Relaxed point defects in Cs2LiTbCl6 (Fm-3m)

Each is one defect in a periodic cell, named by the atoms that it adds and removes. Nearby atoms may have rearranged, and its site needn't be the most stable one. Unless it was free, the lattice is the bulk crystal's, which may come from another functional.

One Cl vacancy (Cl29Cs10Li5Tb5, charge -1), loosely relaxed in r2SCAN+rVV10:
49
Lattice="0 10.4007 0 -10.4007 5.2003 -5.2003 -5.2003 5.2003 10.4007" pbc="T T T"
Cs -7.798 7.811 -2.582
Cl -10.418 10.4 -2.568
Cs -7.801 12.993 -2.587
Cl -10.338 15.6 -2.639
Cl -5.222 5.2 -2.547
Cl -12.968 10.401 -0.054
Li -5.219 5.2 -0.002
Cl -2.635 5.198 -0.007
Cl -10.408 7.835 0.004
Cl -5.237 7.766 0.015
Li -10.426 10.401 0.031
Cl -7.876 10.403 0.039
Tb -5.22 10.401 -0.002
Cl -2.629 10.4 -0.019
Cl -10.411 12.969 0.003
Cl -5.237 13.036 0.009
Tb -10.398 15.603 -0.016
Cl -7.77 5.2 0.066
Cs -2.58 2.558 2.553
Cl -5.202 5.197 2.569
Cs -2.578 7.842 2.551
Cl -10.443 10.403 2.572
Cl -5.221 10.402 2.632
Cs -13.003 13.02 2.584
Cl -10.413 15.604 2.633
Cs -13.006 18.186 2.587
Cs -7.854 7.845 2.664
Cs -7.854 12.958 2.664
Tb -5.195 5.2 5.209
Cl -10.418 7.767 5.213
Cl -5.194 7.833 5.182
Li -14.46 10.42 5.2
Tb -10.778 10.402 5.217
Cl -7.834 10.399 5.218
Li -5.404 10.402 5.209
Cl -2.627 10.405 5.161
Cl -15.57 12.965 5.197
Cl -10.415 13.038 5.211
Cl -5.199 12.968 5.187
Tb -15.591 15.599 5.197
Cl -12.966 15.599 5.201
Li -10.432 15.6 5.194
Cl -7.834 15.603 5.204
Cl -15.573 18.231 5.197
Cl -5.157 5.201 7.822
Cs -7.82 7.813 7.784
Cl -5.203 10.396 7.762
Cs -7.819 12.986 7.787
Cl -10.436 15.599 7.764

One Cl vacancy (Cl71Cs24Li12Tb12, charge +1), relaxed in r2SCAN+rVV10:
119
Lattice="-10.4007 0 -10.4007 -10.4007 10.4007 0 10.4007 10.4007 -10.4007" pbc="T T T"
Cl 0.124 10.399 -18.296
Cs -2.637 13.013 -18.189
Cl -10.426 15.618 -18.174
Cl -5.214 15.624 -18.238
Cs -7.829 18.099 -18.106
Cl -2.636 10.401 -15.673
Cl -5.212 7.833 -15.598
Tb -10.423 10.403 -15.59
Cl -7.793 10.404 -15.593
Li -5.224 10.4 -15.606
Tb -0.008 10.4 -15.628
Cl 2.62 10.399 -15.598
Li 5.161 10.393 -15.568
Cl -10.431 13.036 -15.599
Cl -5.212 12.969 -15.609
Cl -0.025 13.033 -15.617
Cl -12.987 15.606 -15.607
Li -10.426 15.597 -15.599
Cl -7.853 15.593 -15.594
Tb -5.222 15.593 -15.595
Cl -2.591 15.602 -15.602
Li -0.037 15.592 -15.593
Cl -10.425 18.171 -15.622
Cl -5.215 18.236 -15.625
Cs -12.996 13.055 -13.053
Cl -5.21 5.183 -12.969
Cs -7.798 7.806 -13.002
Cs -2.616 7.803 -13.019
Cs 2.561 7.792 -13.013
Cl -10.414 10.398 -12.954
Cl -5.189 10.404 -13.042
Cl -0.034 10.406 -13.002
Cl 5.156 10.396 -13.027
Cs -7.802 13.002 -13.002
Cs -2.61 13.009 -13.012
Cs 2.556 13.001 -13.005
Cl -10.43 15.601 -13.036
Cl -5.213 15.607 -12.971
Cl -0.024 15.613 -13.036
Cs -2.637 18.183 -13.013
Cl -10.301 2.525 -10.399
Cl -5.417 2.547 -10.397
Cl -2.67 5.113 -10.4
Cl -13.055 5.212 -10.392
Tb -10.408 5.187 -10.397
Cl -7.778 5.218 -10.398
Li -5.221 5.228 -10.408
Tb -0.021 5.19 -10.403
Cl -15.797 7.842 -10.395
Cl -10.426 7.819 -10.388
Cl -5.191 7.774 -10.408
Cl -0.045 7.819 -10.409
Tb -15.36 10.397 -10.397
Cl -12.87 10.4 -10.397
Li -10.272 10.399 -10.398
Cl -7.826 10.396 -10.393
Tb -5.189 10.408 -10.408
Cl -2.564 10.413 -10.416
Li -0.041 10.403 -10.405
Cl 2.493 10.405 -10.41
Tb 5.112 10.396 -10.397
Cl 7.771 10.393 -10.394
Li 10.095 10.388 -10.397
Cl -10.413 12.954 -10.396
Cl -5.189 13.042 -10.405
Cl -0.035 12.997 -10.41
Cl 5.157 13.026 -10.398
Cl -7.793 15.593 -10.404
Li -5.224 15.604 -10.401
Tb -0.009 15.624 -10.403
Cl 2.62 15.597 -10.402
Li 5.162 15.568 -10.393
Cl -2.638 15.671 -10.405
Cl -5.257 18.168 -10.399
Cl 0.122 18.291 -10.402
Cl -10.428 5.195 -7.764
Cl -5.216 5.179 -7.833
Cl -0.025 5.191 -7.769
Cs -7.803 7.808 -7.805
Cs -2.621 7.799 -7.801
Cs 2.566 7.789 -7.791
Cs 7.769 7.786 -7.79
Cl -15.795 10.396 -7.841
Cl -10.427 10.392 -7.814
Cl -5.192 10.407 -7.774
Cl -0.046 10.408 -7.818
Cl 5.143 10.397 -7.77
Cs -7.8 13.002 -7.805
Cs -2.618 13.018 -7.804
Cs 2.562 13.012 -7.793
Cl -5.212 15.597 -7.834
Cs -2.59 2.641 -7.745
Cs -7.831 2.693 -7.702
Cs -12.998 7.745 -7.742
Cl -5.216 2.56 -5.213
Cl -0.024 2.629 -5.188
Cl -7.851 5.195 -5.194
Tb -5.212 5.197 -5.197
Cl -2.585 5.194 -5.194
Li -0.009 5.213 -5.211
Cl 2.555 5.209 -5.208
Tb 5.189 5.209 -5.209
Cl -10.428 7.766 -5.19
Cl -5.218 7.834 -5.179
Cl -0.025 7.769 -5.192
Cl -13.053 10.393 -5.206
Tb -10.406 10.398 -5.184
Cl -7.778 10.4 -5.215
Li -5.222 10.408 -5.227
Cl -5.212 12.97 -5.181
Cl -2.671 10.401 -5.112
Cs 2.574 2.7 -2.696
Cs -7.833 7.7 -2.689
Cs -2.633 2.606 -2.602
Cl -5.218 5.212 -2.559
Cl -0.025 5.19 -2.628
Cs -2.592 7.747 -2.639
Cl -10.297 10.399 -2.521
Cl -5.42 10.398 -2.545

One Cl vacancy (Cl71Cs24Li12Tb12, atomic moments summing to 0.4 μB), relaxed in r2SCAN+rVV10:
119
Lattice="-10.4007 0 -10.4007 -10.4007 10.4007 0 10.4007 10.4007 -10.4007" pbc="T T T"
Cl 0.036 10.399 -18.261
Cl -5.218 10.402 -18.17
Cs -2.606 13.005 -18.206
Cl -10.411 15.602 -18.173
Cl -5.199 15.595 -18.234
Cs -7.787 18.195 -18.203
Cl -5.204 7.832 -15.601
Cl -7.778 10.401 -15.603
Li -5.205 10.4 -15.601
Cl -2.628 10.4 -15.634
Tb 0.008 10.401 -15.613
Cl 2.633 10.401 -15.586
Li 5.196 10.401 -15.601
Cl -10.407 13.032 -15.602
Cl -5.204 12.968 -15.602
Cl -0.007 13.031 -15.613
Cl -12.975 15.602 -15.603
Li -10.407 15.601 -15.603
Cl -7.838 15.595 -15.597
Tb -5.206 15.602 -15.602
Cl -2.573 15.6 -15.602
Li -0.005 15.6 -15.603
Cl -10.41 18.171 -15.613
Cl -5.199 18.234 -15.597
Cs -7.792 2.608 -13.002
Cl -5.201 5.205 -12.971
Cs -13.018 7.817 -12.986
Cs -7.812 7.799 -12.997
Cs -2.608 7.8 -13.001
Cs 2.587 7.8 -13.009
Cl -10.403 10.403 -12.975
Cl -5.209 10.4 -13.031
Cl -0.01 10.401 -12.982
Cl 5.185 10.402 -13.034
Cs -13.019 12.985 -12.985
Cs -7.812 12.999 -12.999
Cs -2.607 12.998 -13.002
Cs 2.589 13.004 -13.009
Cl -10.406 15.601 -13.034
Cl -5.205 15.601 -12.969
Cl -0.007 15.6 -13.036
Cs -2.61 18.199 -13.003
Cl -10.374 2.551 -10.402
Cl -5.236 2.634 -10.401
Cl -13.037 5.188 -10.4
Tb -10.4 5.197 -10.402
Cl -7.774 5.215 -10.402
Li -5.209 5.201 -10.402
Cl -2.641 5.197 -10.403
Tb -0.009 5.198 -10.402
Cl -15.636 7.768 -10.403
Cl -10.404 7.827 -10.4
Cl -5.209 7.771 -10.402
Cl -0.012 7.831 -10.404
Tb -15.687 10.402 -10.402
Cl -12.995 10.398 -10.396
Li -10.423 10.399 -10.399
Cl -7.848 10.402 -10.4
Tb -5.214 10.4 -10.4
Cl -2.58 10.4 -10.403
Li -0.017 10.402 -10.406
Cl 2.547 10.401 -10.402
Tb 5.181 10.401 -10.403
Cl 7.831 10.401 -10.398
Li 10.368 10.398 -10.405
Cl -10.403 12.972 -10.403
Cl -5.21 13.031 -10.4
Cl -0.012 12.973 -10.405
Cl 5.187 13.033 -10.402
Cl -7.779 15.602 -10.402
Li -5.208 15.6 -10.4
Cl -2.635 15.618 -10.401
Tb 0.001 15.606 -10.404
Cl 2.628 15.586 -10.403
Li 5.194 15.602 -10.402
Cl -5.217 18.169 -10.401
Cl 0.028 18.251 -10.402
Cs -7.787 2.608 -7.804
Cl -10.411 5.197 -7.77
Cl -5.202 5.203 -7.833
Cl -0.005 5.203 -7.77
Cs -13.015 7.817 -7.815
Cs -7.811 7.8 -7.8
Cs -2.611 7.799 -7.801
Cs 2.586 7.798 -7.799
Cs 7.794 7.798 -7.804
Cl -15.634 10.403 -7.766
Cl -10.403 10.401 -7.823
Cl -5.208 10.402 -7.772
Cl -0.013 10.4 -7.829
Cs -13.017 12.987 -7.815
Cs -7.812 12.997 -7.799
Cs -2.609 12.998 -7.8
Cs 2.587 13.006 -7.8
Cl -5.204 15.601 -7.831
Cl -5.201 2.568 -5.195
Cl -0.009 2.631 -5.193
Cl -7.838 5.198 -5.201
Tb -5.204 5.2 -5.202
Cl -2.573 5.2 -5.201
Li -0.005 5.201 -5.202
Cl 2.564 5.207 -5.208
Tb 5.196 5.2 -5.2
Cl -10.41 7.768 -5.195
Cl -5.202 7.832 -5.203
Cl -0.004 7.77 -5.204
Cl -13.036 10.399 -5.181
Tb -10.401 10.4 -5.196
Cl -7.775 10.401 -5.213
Li -5.21 10.401 -5.201
Cl -2.642 10.403 -5.194
Tb -0.009 10.401 -5.199
Cl -5.2 12.97 -5.205
Cs -2.609 2.605 -2.602
Cl -5.202 5.196 -2.569
Cl -0.01 5.202 -2.633
Cs -7.791 7.793 -2.604
Cl -5.238 10.399 -2.635
Cl -10.37 10.4 -2.547
